Relaxed crystal structures

Al5As3S3 (Cm), relaxed in r2SCAN:
{"group": "Cm", "cell": {"a": 6.671, "b": 11.651, "c": 6.779, "beta": 110.03}, "sites": [["Al", "4b", 0, 0.3364, 0], ["Al", "2a", 0.4883, 0, 0.5341], ["Al", "4b", 0.5007, 0.3374, 0.5306], ["As", "4b", 0.1123, 0.3319, 0.3864], ["As", "2a", 0.6628, 0, 0.9051], ["S", "2a", 0.1179, 0, 0.4124], ["S", "4b", 0.6301, 0.3291, 0.8904]]}

As2S5 (P21/c), relaxed in r2SCAN:
{"group": "P2_1/c", "cell": {"a": 9.996, "b": 12.03, "c": 6.747, "beta": 101.52}, "sites": [["As", "4e", 0.111, 0.1245, 0.8128], ["As", "4e", 0.2479, 0.868, 0.9379], ["S", "4e", 0.3164, 0.0406, 0.8689], ["S", "4e", 0.2024, 0.2975, 0.8524], ["S", "4e", 0.4208, 0.78, 0.8303], ["S", "4e", 0.0519, 0.1217, 0.4596], ["S", "4e", 0.3444, 0.8766, 0.2804]]}
